Relaxed structures from a DFT study of these cases:
- a parallel bilayer of WSe2 in AbA BcB stacking; sites lettered from the bottom, anions in capitals
- a parallel bilayer of WSe2 midway between AbA BcB and AbA CaC stacking; sites lettered from the bottom, anions in capitals

They can include metastable forms, forms that only their symmetry keeps from distorting, and reference structures, such as a clean host or a free molecule. Many lattices were held, and may come from another functional.

A free-standing sheet (4 Se and 2 W atoms), relaxed in r2SCAN+rVV10:
6
Lattice="2.8606 -1.6516 0 2.8606 1.6516 0 0 0 24" pbc="T T F"
Se 0 0 7.026
W 1.907 0 8.692
Se 0 0 10.36
Se 1.907 0 13.64
W 3.814 0 15.307
Se 1.907 0 16.974

A free-standing sheet (4 Se and 2 W atoms), relaxed in r2SCAN+rVV10 with the layers' lateral shift held:
6
Lattice="2.8606 -1.6516 0 2.8606 1.6516 0 0 0 24" pbc="T T F"
Se 0 0 6.97
W 1.907 0 8.637
Se 0 0 10.305
Se 2.861 0 13.695
W 4.768 0 15.363
Se 2.86 0 17.03

A free-standing sheet (4 Se and 2 W atoms), relaxed in rev-vdW-DF2:
6
Lattice="2.857 -1.6495 0 2.857 1.6495 0 0 0 24" pbc="T T F"
Se 0 0 7.034
W 1.905 0 8.72
Se 0 0 10.408
Se 1.905 0 13.592
W 3.809 0 15.28
Se 1.905 0 16.966

A free-standing sheet (4 Se and 2 W atoms), relaxed in rev-vdW-DF2 with the layers' lateral shift held:
6
Lattice="2.857 -1.6495 0 2.857 1.6495 0 0 0 24" pbc="T T F"
Se 0 0 6.975
W 1.905 0 8.661
Se 0 0 10.349
Se 2.857 0 13.651
W 4.762 0 15.339
Se 2.857 0 17.025

A free-standing sheet (4 Se and 2 W atoms), relaxed in LDA:
6
Lattice="2.8167 -1.6262 0 2.8167 1.6262 0 0 0 24" pbc="T T F"
Se 0 0 7.118
W 1.878 0 8.788
Se 0 0 10.461
Se 1.878 0 13.539
W 3.756 0 15.212
Se 1.878 0 16.882

A free-standing sheet (4 Se and 2 W atoms), relaxed in LDA with the layers' lateral shift held:
6
Lattice="2.8167 -1.6262 0 2.8167 1.6262 0 0 0 24" pbc="T T F"
Se -0.001 0 7.046
W 1.878 0 8.717
Se 0.001 0 10.389
Se 2.817 0 13.611
W 4.694 0 15.283
Se 2.816 0 16.954
